Relaxed structures: amorphous Si76Zr16B8 oxide

A learned potential made each cell by melting and quenching, and DFT then relaxed it at 0 K.

A cell of the glass, with its volume free (B2O67Si26Zr6), relaxed in r2SCAN+rVV10:
101
Lattice="11.4935 0 0 0 11.4935 0 0 0 11.4935" pbc="T T T"
O 6.455 1.685 0.177
Si 9.265 6.746 0.229
O 1.627 2.174 0.477
O 10.052 3.074 0.711
O 0.919 8.34 0.774
O 8.739 5.408 0.939
Zr 1.771 3.979 1.166
O 9.332 8.037 1.215
O 8.368 0.554 1.399
O 10.263 10.613 1.444
Si 7.208 1.672 1.628
Si 9.127 4.013 1.672
O 3.588 4.329 1.849
B 9.61 0.27 1.871
O 7.792 3.148 1.981
O 0.861 5.512 2.189
Si 9.871 9.219 2.175
Zr 1.3 7.344 2.473
O 3.29 7.556 2.515
O 10.171 1.133 2.765
O 6.206 1.221 2.798
O 9.876 4.461 3.04
O 11.067 8.65 3.15
O 8.683 9.689 3.153
Si 3.75 4.184 3.446
O 5.761 6.81 3.52
O 1.106 1.135 3.763
O 5.096 3.393 3.826
Si 4.167 7.068 3.769
O 3.802 1.086 3.867
O 2.436 3.31 3.925
Si 5.285 1.78 4.006
O 8.448 6.463 4.044
Si 11.031 0.986 4.123
O 3.635 5.597 4.217
Si 2.428 1.745 4.428
Si 9.503 5.253 4.411
Si 7.013 7.103 4.511
O 1.198 7.446 4.552
Si 8.101 9.784 4.636
O 6.908 8.714 4.658
O 10.819 11.015 4.731
O 3.896 8.135 4.983
O 10.543 2.131 5.144
O 7.698 11.243 5.091
O 10.85 5.778 5.186
Zr 11.444 9.226 5.193
O 8.819 4.155 5.38
O 1.84 9.94 5.442
O 5.857 1.561 5.477
O 9.213 9.109 5.704
Si 0.699 6.498 5.783
Si 3.245 9.314 5.854
O 2.363 1.574 6.036
O 6.836 6.56 6.009
Si 9.589 2.948 6.156
O 1.883 5.571 6.339
O 4.51 10.279 6.329
Zr 7.093 0.698 6.753
O 0.314 7.725 6.802
O 8.474 2.03 6.863
O 3.589 3.654 6.936
O 4.539 6.069 6.906
Si 3.226 5.195 7.181
O 10.559 3.595 7.266
Si 5.917 6.774 7.307
Si 3.028 2.197 7.378
Si 9.17 9.523 7.354
O 10.763 9.945 7.404
O 3.032 8.86 7.53
O 5.633 8.318 7.737
O 8.098 10.663 7.651
Si 4.582 9.512 7.8
O 4.323 1.3 7.853
O 8.71 8.205 8.139
O 9.381 5.767 8.252
Si 10.438 4.589 8.52
O 6.825 6.244 8.529
Zr 0.864 9.244 8.487
O 1.972 2.296 8.588
O 0.398 5.233 8.716
O 2.978 5.493 8.747
Si 8.318 6.814 8.853
O 4.867 10.507 9.002
Si 4.731 0.636 9.297
O 1.592 10.828 9.254
O 6.334 1.126 9.371
Si 1.647 5.709 9.593
O 9.943 3.837 9.828
O 1.452 7.351 9.819
O 11.079 8.959 9.987
Zr 1.602 1.18 10.205
O 11.051 1.442 10.3
O 8.414 1.841 10.315
O 3.688 0.949 10.429
B 7.098 1.558 10.469
O 8.333 7.036 10.45
Si 9.89 2.462 10.667
Si 0.268 7.841 10.91
O 1.775 4.995 11
O 10.792 6.559 11.172

A cell of the glass, with its volume free (B4O68Si26Zr5), relaxed in r2SCAN+rVV10:
103
Lattice="11.4754 0 0 0 11.4754 0 0 0 11.4754" pbc="T T T"
O 5.867 6.424 0.268
B 9.791 9.326 0.317
O 10.369 3.697 0.387
O 2.32 9.904 0.354
O 4.868 1.079 0.548
O 8.088 2.007 0.471
O 4.928 9.862 0.56
Si 5.785 11.258 0.579
O 7.432 4.348 0.917
O 10.083 8.273 1.121
O 2.884 3.059 1.265
Si 9.441 6.8 1.26
Si 6.741 5.727 1.411
Zr 9.383 2.71 1.793
O 7.907 6.782 1.79
Si 1.869 10.323 1.879
O 6.735 11.11 1.876
O 0.291 10.352 2.245
O 9.027 10.553 2.187
O 2.42 0.288 2.349
O 0.91 4.559 2.281
O 10.258 6.015 2.411
O 10.425 1.193 2.56
Si 2.219 3.656 2.576
O 5.785 5.293 2.629
O 1.144 7.114 2.715
B 7.75 10.79 2.712
Si 10.445 11.073 2.827
O 3.847 7.043 2.934
O 2.592 9.287 2.889
Si 0.246 5.813 3.032
O 8.553 3.611 3.371
O 3.318 4.534 3.399
Si 2.467 7.771 3.351
Si 4.468 5.656 3.472
O 1.621 2.49 3.554
Si 2.444 1.114 3.73
O 3.971 1.565 4.015
O 7.565 10.754 4.057
O 10.405 10.619 4.387
O 0.205 5.542 4.636
Si 8.498 3.788 4.967
O 4.968 5.824 5.003
O 2.295 7.644 4.957
O 1.897 0.301 5.052
O 6.195 1.47 5.265
Si 4.67 1.889 5.431
O 9.014 2.354 5.549
O 9.547 4.921 5.468
O 7.074 4.266 5.583
B 10.898 5.013 5.628
O 4.578 3.422 5.9
Si 10.283 10.436 5.948
Zr 7.027 11.311 5.881
Si 5.574 4.685 5.978
O 8.789 9.769 6.425
Si 2.568 0.116 6.539
O 11.356 9.345 6.498
O 3.928 0.988 6.564
O 10.412 0.393 6.671
O 0.017 4.617 6.797
Zr 2.463 8.124 6.785
O 2.852 10.003 6.778
O 5.652 10.228 6.801
Si 9.331 1.603 6.954
O 4.307 7.421 7.339
O 7.974 0.838 7.351
O 7.059 7.818 7.395
O 5.442 5.259 7.5
Si 8.339 8.715 7.651
O 1.651 0.597 7.761
O 9.984 2.675 7.952
B 4.976 6.379 8.045
O 0.977 7.639 8.029
Si 11.235 8.678 8.012
Si 11.163 3.779 8.152
O 9.726 8.067 8.17
Zr 5.501 9.019 8.267
O 1.019 2.99 8.576
O 7.587 9.694 8.813
O 11.423 9.899 9.023
Si 1.53 1.542 9.076
O 5.152 6.76 9.35
O 10.769 4.78 9.357
O 4.085 9.525 9.61
O 9.339 11.454 9.711
O 2.906 1.777 9.852
O 0.397 0.816 10.029
O 8.435 3.938 10.087
Si 10.89 11.028 10.052
Si 8.063 10.554 10.157
O 5.953 3.06 10.517
Si 9.808 4.622 10.648
O 6.719 11.23 10.673
O 3.864 4.88 10.831
Si 4.526 6.318 10.852
Si 7.387 3.258 11.136
Zr 4.045 2.746 11.157
Si 3.696 9.232 11.19
O 8.567 9.383 11.162
O 9.557 6.104 11.274
O 3.592 7.601 11.288
O 10.768 10.242 11.459

A cell of the glass, with its volume free (B2O67Si26Zr6), relaxed in r2SCAN+rVV10:
101
Lattice="10.9992 0 0 0 10.9992 0 0 0 10.9992" pbc="T T T"
O 10.401 5.202 0.016
Si 0.56 1.029 0.229
O 1.309 10.526 0.3
Si 3.278 7.805 0.437
O 10.679 8.704 0.717
O 3.844 1.685 0.762
O 4.006 9.168 0.833
O 8.161 4.195 0.913
O 4.065 6.488 0.864
O 6.365 8.247 0.914
Si 7.972 8.271 0.853
Zr 0.094 6.621 1.234
O 8.532 6.763 1.225
O 4.744 3.995 1.286
O 1.866 8.041 1.29
O 10.854 1.509 1.536
Si 0.929 9.473 1.539
O 5.797 10.76 1.558
Si 5.349 9.227 1.714
Si 4.526 2.541 1.946
Si 7.853 5.419 1.917
Si 4.759 5.479 1.901
O 8.418 9.407 1.916
O 6.329 5.794 2.145
O 1.441 5.598 2.346
O 5.937 1.917 2.445
B 6.288 0.602 2.519
O 0.826 10.224 2.89
O 10.284 7.082 2.991
O 3.54 2.648 3.206
O 5.131 8.722 3.249
O 8.784 2.24 3.34
O 4.018 5.593 3.303
O 8.56 5.127 3.375
O 7.052 0.089 3.508
Zr 10.507 1.201 3.543
Si 8.185 9.889 3.487
O 1.278 2.243 3.749
B 2.55 1.865 3.776
Si 1.535 5.606 3.971
Si 9.763 6.019 4.078
O 9.486 10.523 4.112
O 7.521 8.601 4.256
O 2.977 0.693 4.404
O 0.032 5.062 4.418
O 1.668 7.126 4.601
Si 5.949 8.346 4.636
O 6.125 3.84 4.655
Zr 8.02 3.057 4.935
O 2.48 4.801 5.069
Zr 4.728 5.065 5.088
O 5.613 6.862 5.186
O 10.075 2.493 5.428
O 9.156 6.572 5.447
Si 2.205 0.001 5.637
O 2.195 9.394 5.626
O 0.654 0.53 5.752
O 5.567 9.39 5.829
Si 1.506 7.993 5.954
O 7.556 1.622 6.255
Si 0.048 1.855 6.519
O 10.973 8.083 6.486
O 7.92 4.393 6.743
Si 9.976 6.812 6.827
O 2.991 0.441 6.985
O 3.973 4.128 6.974
Zr 1.713 4.648 7.027
O 1.252 2.781 7.052
O 10.93 5.556 7.186
O 2.277 7.212 7.216
Si 5.635 9.681 7.409
O 5.85 0.266 7.701
Si 6.942 1.417 7.696
O 10.237 1.44 7.833
O 8.856 7.175 7.953
Si 7.237 4.482 8.146
O 6.842 8.871 8.13
O 4.205 9.375 8.101
O 6.231 2.899 8.165
Si 4.771 3.836 8.339
Si 3.082 10.532 8.327
O 9.484 9.645 8.405
O 5.767 5.144 8.538
O 1.61 9.917 8.608
Si 8.324 8.545 8.653
Si 2.012 6.921 8.847
O 2.229 5.324 8.865
O 7.949 1.189 8.961
Si 9.507 1.494 9.231
O 8.2 4.741 9.39
O 0.568 7.426 9.42
O 3.568 0.496 9.515
O 3.906 3.107 9.472
Zr 0.028 9.369 9.634
O 3.042 7.673 9.857
O 9.696 2.827 10.112
O 10.359 0.452 10.182
Si 3.231 1.854 10.29
O 8.39 8.437 10.29
O 1.604 2.001 10.448
Si 9.159 4.262 10.615

A cell of the glass, with its volume free (B2O67Si26Zr6), relaxed in r2SCAN+rVV10:
101
Lattice="11.6459 0 0 0 11.6459 0 0 0 11.6459" pbc="T T T"
O 5.883 9.444 0.335
O 0.538 11.373 0.283
Si 9.207 4.898 0.543
Si 6.01 5.166 0.588
Si 5.787 11.049 0.59
O 7.601 4.918 0.698
O 9.908 6.32 0.749
O 5.671 6.656 1.064
Zr 8.617 1.529 1.227
O 7.034 0.088 1.383
O 2.185 7.172 1.522
O 4.591 11.463 1.645
O 9.711 3.775 1.719
O 5.268 4.235 1.706
O 9.991 0.479 1.898
Zr 4.106 7.291 2.181
Zr 0.111 11.032 2.245
Zr 10.55 7.322 2.321
O 11.347 9.109 2.253
O 7.175 2.504 2.396
O 4.089 9.156 2.64
O 2.108 10.964 2.628
Si 3.644 10.692 2.833
Si 6.077 3.603 2.951
O 8.79 7.787 3.056
Si 10.385 4.105 3.248
O 11.031 5.576 3.212
Zr 5.854 0.844 3.303
O 11.362 2.889 3.641
O 5.085 2.608 3.748
O 6.781 4.791 3.783
O 4.35 6.7 4.013
O 11.526 0.272 4.106
O 4.399 11.376 4.096
O 9.203 4.04 4.359
Si 8.506 7.92 4.637
O 7.192 0.723 4.703
Si 11.618 1.715 4.749
Si 7.95 4.886 4.902
O 7.176 8.74 5.015
O 8.385 6.409 5.214
O 9.815 8.658 5.268
O 1.416 2.018 5.439
Si 4.361 7.018 5.593
O 0.424 7.421 5.72
O 10.534 1.934 6.028
O 4.754 8.571 5.975
O 2.916 6.549 6.127
O 5.578 6.182 6.247
Si 7.123 0.507 6.3
O 7.397 4.299 6.308
Si 6.249 9.149 6.299
Si 10.932 8.356 6.399
O 0.692 4.936 6.479
O 6.391 10.728 6.52
Si 1.375 6.399 6.575
O 8.63 0.628 6.855
B 9.94 0.96 6.88
Si 2.042 1.565 6.867
O 3.605 1.959 6.882
O 11.641 9.679 6.938
O 6.195 1.568 7.109
Si 6.462 5.269 7.219
O 1.706 11.642 7.153
O 10.145 7.607 7.608
O 10.756 0.311 7.749
O 6.832 8.549 7.683
Zr 11.492 3.626 7.76
Si 0.385 10.965 7.816
Si 4.784 1.537 7.899
O 1.29 2.378 8.058
O 1.358 6.926 8.12
O 5.414 4.514 8.161
O 7.444 6.097 8.212
O 4.391 0.05 8.384
O 9.754 2.917 8.549
Si 7.312 7.571 8.855
B 9.978 7.653 8.973
O 0.162 4.866 9.23
O 4.864 2.39 9.293
O 0.61 10.561 9.353
O 7.33 3.338 9.542
Si 5.771 3.713 9.521
Si 0.626 6.384 9.458
O 8.748 7.966 9.488
O 4.597 9.502 9.674
O 10.996 7.341 9.812
Si 4.263 11.078 9.842
Si 8.885 3.058 9.888
O 6.243 7.546 10.082
O 2.829 11.27 10.546
O 9.511 4.313 10.732
O 1.655 6.485 10.694
O 5.425 0.071 10.816
O 5.433 4.631 10.812
Si 5.19 8.517 10.811
Si 1.352 10.612 10.795
O 8.89 1.821 10.956
O 1.555 9.06 11.268
O 3.865 7.803 11.443
Si 2.229 7.66 11.619
